Relaxed crystal structures

ZrNb2Pb (P42/mmc), relaxed in r2SCAN:
{"group": "P4_2/mmc", "cell": {"a": 5.449, "c": 5.463}, "sites": [["Zr", "2e", 0, 0, 0.25], ["Pb", "2c", 0, 0.5, 0], ["Nb", "4k", 0.2532, 0.5, 0.5]]}

Zr4Nb3Pb (Im-3m), relaxed in r2SCAN:
{"group": "Im-3m", "cell": {"a": 6.972}, "sites": [["Pb", "2a", 0, 0, 0], ["Nb", "6b", 0, 0.5, 0.5], ["Zr", "8c", 0.25, 0.25, 0.25]]}

Zr2Nb7Pb (P4/mmm), relaxed in r2SCAN:
{"group": "P4/mmm", "cell": {"a": 3.404, "c": 16.883}, "sites": [["Pb", "1a", 0, 0, 0], ["Zr", "2h", 0.5, 0.5, 0.1172], ["Nb", "2g", 0, 0, 0.2183], ["Nb", "2h", 0.5, 0.5, 0.3082], ["Nb", "2g", 0, 0, 0.4063], ["Nb", "1d", 0.5, 0.5, 0.5]]}

Zr2Nb7Pb (R-3m), relaxed in r2SCAN:
{"group": "R-3m", "cell": {"a": 4.819, "c": 29.092}, "sites": [["Pb", "3a", 0, 0, 0], ["Nb", "6c", 0, 0, 0.104], ["Nb", "6c", 0, 0, 0.197], ["Zr", "6c", 0, 0, 0.2939], ["Nb", "6c", 0, 0, 0.4051], ["Nb", "3b", 0, 0, 0.5]]}

Zr2Nb4Pb (I4/mmm), relaxed in r2SCAN:
{"group": "I4/mmm", "cell": {"a": 3.487, "c": 23.21}, "sites": [["Pb", "2a", 0, 0, 0], ["Zr", "4e", 0, 0, 0.4201], ["Nb", "4e", 0, 0, 0.1501], ["Nb", "4e", 0, 0, 0.285]]}

Zr2Mo3Tc4Pb (P4/mmm), relaxed in PBEsol:
{"group": "P4/mmm", "cell": {"a": 3.096, "c": 17.717}, "sites": [["Pb", "1a", 0, 0, 0], ["Zr", "2h", 0.5, 0.5, 0.1377], ["Tc", "2g", 0, 0, 0.2427], ["Mo", "2h", 0.5, 0.5, 0.323], ["Tc", "2g", 0, 0, 0.4138], ["Mo", "1d", 0.5, 0.5, 0.5]]}

Zr2Ti2Nb5Pb (P4/mmm), relaxed in r2SCAN:
{"group": "P4/mmm", "cell": {"a": 3.499, "c": 15.837}, "sites": [["Pb", "1a", 0, 0, 0], ["Zr", "2h", 0.5, 0.5, 0.1168], ["Nb", "2g", 0, 0, 0.2203], ["Nb", "2h", 0.5, 0.5, 0.3137], ["Ti", "2g", 0, 0, 0.4122], ["Nb", "1d", 0.5, 0.5, 0.5]]}

Zr2Ti2Nb5Pb (P4/mmm), relaxed in PBEsol:
{"group": "P4/mmm", "cell": {"a": 3.451, "c": 15.757}, "sites": [["Pb", "1a", 0, 0, 0], ["Zr", "2h", 0.5, 0.5, 0.1176], ["Nb", "2g", 0, 0, 0.2208], ["Nb", "2h", 0.5, 0.5, 0.3137], ["Ti", "2g", 0, 0, 0.4122], ["Nb", "1d", 0.5, 0.5, 0.5]]}

Zr2Nb5Pb (P4/mmm), relaxed in r2SCAN:
{"group": "P4/mmm", "cell": {"a": 3.438, "c": 13.509}, "sites": [["Pb", "1a", 0, 0, 0], ["Zr", "2h", 0.5, 0.5, 0.1429], ["Nb", "2g", 0, 0, 0.2683], ["Nb", "2h", 0.5, 0.5, 0.3805], ["Nb", "1b", 0, 0, 0.5]]}

Zr2TaNb6Pb (P4/mmm), relaxed in r2SCAN:
{"group": "P4/mmm", "cell": {"a": 3.403, "c": 16.869}, "sites": [["Pb", "1a", 0, 0, 0], ["Zr", "2h", 0.5, 0.5, 0.1172], ["Nb", "2g", 0, 0, 0.2186], ["Nb", "2h", 0.5, 0.5, 0.3087], ["Nb", "2g", 0, 0, 0.4061], ["Ta", "1d", 0.5, 0.5, 0.5]]}

Zr2Nb6MoPb (P4/mmm), relaxed in r2SCAN:
{"group": "P4/mmm", "cell": {"a": 3.29, "c": 18.052}, "sites": [["Pb", "1a", 0, 0, 0], ["Zr", "2h", 0.5, 0.5, 0.1297], ["Nb", "2g", 0, 0, 0.2325], ["Nb", "2h", 0.5, 0.5, 0.3177], ["Nb", "2g", 0, 0, 0.4136], ["Mo", "1d", 0.5, 0.5, 0.5]]}

Zr2TaNb6Pb (P4/mmm), no spin, relaxed in r2SCAN:
{"group": "P4/mmm", "cell": {"a": 3.315, "c": 18.094}, "sites": [["Pb", "1a", 0, 0, 0], ["Zr", "2h", 0.5, 0.5, 0.1282], ["Nb", "2g", 0, 0, 0.2305], ["Nb", "2h", 0.5, 0.5, 0.3165], ["Nb", "2g", 0, 0, 0.409], ["Ta", "1d", 0.5, 0.5, 0.5]]}

Zr2TaNb6Pb (P4/nmm), relaxed in r2SCAN:
{"group": "P4/nmm", "origin": 2, "cell": {"a": 3.288, "c": 36.815}, "sites": [["Zr", "2c", 0.25, 0.25, 0.0298], ["Pb", "2c", 0.25, 0.25, 0.9069], ["Zr", "2c", 0.25, 0.25, 0.1572], ["Nb", "2c", 0.25, 0.25, 0.7912], ["Nb", "2c", 0.25, 0.25, 0.2514], ["Nb", "2c", 0.25, 0.25, 0.7032], ["Ta", "2c", 0.25, 0.25, 0.3427], ["Nb", "2c", 0.25, 0.25, 0.6128], ["Nb", "2c", 0.25, 0.25, 0.4323], ["Nb", "2c", 0.25, 0.25, 0.5223]]}

Zr2TaNb6Pb (P4/mmm), relaxed in r2SCAN:
{"group": "P4/mmm", "cell": {"a": 4.69, "c": 17.696}, "sites": [["Zr", "2f", 0, 0.5, 0], ["Pb", "2g", 0, 0, 0.1189], ["Zr", "2h", 0.5, 0.5, 0.1184], ["Nb", "4i", 0, 0.5, 0.2259], ["Nb", "2g", 0, 0, 0.3168], ["Nb", "2h", 0.5, 0.5, 0.3121], ["Nb", "4i", 0, 0.5, 0.4058], ["Ta", "1b", 0, 0, 0.5], ["Ta", "1d", 0.5, 0.5, 0.5]]}

Zr2TaNb6Pb (Pmma), relaxed in PBEsol:
{"group": "Pmma", "cell": {"a": 4.641, "b": 4.57, "c": 35.864}, "sites": [["Pb", "2e", 0.25, 0, 0.0342], ["Zr", "2f", 0.25, 0.5, 0.9701], ["Zr", "2e", 0.25, 0, 0.9066], ["Zr", "2f", 0.25, 0.5, 0.0902], ["Pb", "2e", 0.25, 0, 0.1505], ["Zr", "2f", 0.25, 0.5, 0.8486], ["Nb", "2e", 0.25, 0, 0.7969], ["Nb", "2f", 0.25, 0.5, 0.2043], ["Nb", "2e", 0.25, 0, 0.249], ["Nb", "2f", 0.25, 0.5, 0.7534], ["Nb", "2e", 0.25, 0, 0.7072], ["Nb", "2f", 0.25, 0.5, 0.2925], ["Ta", "2e", 0.25, 0, 0.34], ["Ta", "2f", 0.25, 0.5, 0.6605], ["Nb", "2e", 0.25, 0, 0.6146], ["Nb", "2f", 0.25, 0.5, 0.3854], ["Nb", "2e", 0.25, 0, 0.4309], ["Nb", "2f", 0.25, 0.5, 0.5688], ["Nb", "2e", 0.25, 0, 0.5229], ["Nb", "2f", 0.25, 0.5, 0.4773]]}

Zr2TaNb6Pb (P4/mmm), relaxed in PBEsol:
{"group": "P4/mmm", "cell": {"a": 3.35, "c": 16.931}, "sites": [["Pb", "1a", 0, 0, 0], ["Zr", "2h", 0.5, 0.5, 0.119], ["Nb", "2g", 0, 0, 0.2203], ["Nb", "2h", 0.5, 0.5, 0.3093], ["Nb", "2g", 0, 0, 0.4064], ["Ta", "1d", 0.5, 0.5, 0.5]]}
